Relaxed surfaces of MgTa2O6 (Pbcn)

Miller indices refer to the conventional cell with roughly a = 14.2 Å, b = 5.7 Å, c = 5.0 Å. A slab's termination, or an adsorbate's site, needn't be the most stable one. Unless it was free, the lattice is the bulk crystal's, which may come from another functional.

A (311) slab (16 Mg, 96 O and 32 Ta atoms), relaxed in r2SCAN:
144
Lattice="7.6169 0 0 2.3793 18.1623 0 0 0 27.0414" pbc="T T F"
O 7.275 10.791 7.332
O 0.434 1.871 7.948
O 8.239 16.113 8.054
O 5.286 1.038 8.225
O 1.466 4.221 8.237
O 4.582 10.112 8.23
O 7.214 13.462 8.194
O 0.977 7.077 8.368
O 4.41 13.061 8.412
O 1.842 12.652 8.717
O 5.908 6.426 8.818
O 5.431 15.896 8.807
Mg 6.823 17.432 8.751
O 2.609 0.611 8.891
Ta 2.031 2.392 8.93
O 6.316 3.891 8.867
Ta 7.851 5.511 8.889
O 1.968 10.201 8.892
Ta 7.853 11.337 8.852
Ta 3.518 11.401 8.933
Mg 5.691 8.636 8.968
Ta 8.798 14.664 8.974
Ta 6.556 1.896 9.11
Ta 5.744 14.109 9.251
Mg 2.282 8.212 9.37
Mg 3.787 17.107 9.391
O 3.712 3.366 9.475
Ta 4.681 5.088 9.553
O 2.772 15.365 9.688
O 3.244 6.189 9.802
O 7.203 9.545 9.84
O 7.32 0.203 10.004
O 6.394 12.064 10.089
O 4.18 8.605 10.377
O 7.549 14.731 10.373
O 1.001 2.527 10.471
O 8.095 5.51 10.7
O 3.755 11.475 10.818
O 7.174 17.683 10.85
O 5.798 2.058 11.051
O 4.99 13.959 11.091
O 1.538 8.045 11.22
O 5.2 4.815 11.33
O 4.409 17.006 11.292
O 8.691 10.9 11.512
Mg 2.216 6.149 11.661
Ta 7.778 9.163 11.67
Mg 3.423 15.185 11.68
Ta 8.957 18.098 11.775
O 6.369 7.755 11.885
Ta 5.673 12.258 11.891
O 2.105 13.617 11.901
O 3.134 1.537 11.95
Ta 4.398 3.027 11.962
O 2.666 4.077 12.075
Ta 4.611 8.729 12.144
O 9.356 16.373 12.103
O 5.885 10.263 12.165
Ta 5.808 17.711 12.211
Mg 6.852 5.748 12.309
Mg 8.024 14.765 12.319
Ta 1.24 2.773 12.448
Ta 2.478 11.904 12.356
O 0.381 0.978 12.701
O 3.816 7.013 12.771
O 7.071 12.984 12.778
O 7.449 3.805 12.91
O 6.401 15.952 12.931
O 3.188 9.772 13.011
O 4.25 12.305 13.238
O 5.288 0.217 13.315
O 0.927 6.302 13.333
O 4.784 3.131 13.709
O 8.04 9.217 13.727
O 3.841 15.29 13.804
O 4.903 17.824 14.03
O 5.879 5.628 14.132
O 1.69 11.644 14.11
O 1.896 2.42 14.27
O 5.331 8.455 14.341
O 8.636 14.611 14.263
Ta 4.471 6.66 14.594
Mg 6.476 3.685 14.733
Mg 7.684 12.831 14.723
Ta 5.613 15.692 14.685
Ta 2.282 9.885 14.83
Ta 1.1 0.704 14.897
O 6.351 11.223 14.938
O 9.823 17.332 14.876
O 3.045 5.356 14.966
Ta 1.314 6.406 15.08
O 2.577 7.896 15.091
O 5.986 13.978 15.141
O 6.96 1.679 15.156
Ta 2.418 15.337 15.151
Ta 6.751 9.498 15.267
Ta 5.55 0.27 15.372
Mg 3.496 3.284 15.38
Mg 4.668 12.411 15.362
O 7.017 16.696 15.529
O 8.128 4.618 15.711
O 3.681 10.589 15.749
O 4.173 1.388 15.822
O 7.53 7.375 15.99
O 3.101 13.637 15.951
O 8.533 9.913 16.191
O 4.336 16.12 16.223
O 5.233 3.923 16.342
O 4.71 6.906 16.57
O 1.532 0.829 16.664
O 8.159 12.864 16.669
O 6.008 9.23 17.037
O 9.313 15.531 16.953
O 2.467 3.245 17.24
O 8.505 18.051 17.201
O 5.319 12.231 17.354
Ta 1.031 4.346 17.488
O 1.999 6.067 17.567
Mg 3.429 1.221 17.671
Mg 4.303 10.489 17.651
Ta 2.347 13.487 17.79
Ta 6.772 7.537 17.931
Mg 7.637 0.798 18.074
Ta 3.68 7.041 18.111
Ta 6.91 12.932 18.068
Ta 4.573 16.194 18.108
O 6.123 17.394 18.149
O 7.42 3.007 18.223
Ta 5.477 3.922 18.153
O 7.012 5.542 18.175
O 3.103 8.822 18.151
O 2.66 11.699 18.234
Ta 7.855 16.258 18.189
Mg 8.885 10.163 18.29
O 6.249 14.944 18.324
O 3.681 14.534 18.63
O 4.734 2.356 18.673
O 4.246 5.212 18.804
O 8.042 8.395 18.816
O 8.494 14.133 18.848
O 3.509 17.484 18.811
O 7.469 11.482 18.988
O 5.278 7.563 19.093
O 8.432 16.804 19.709
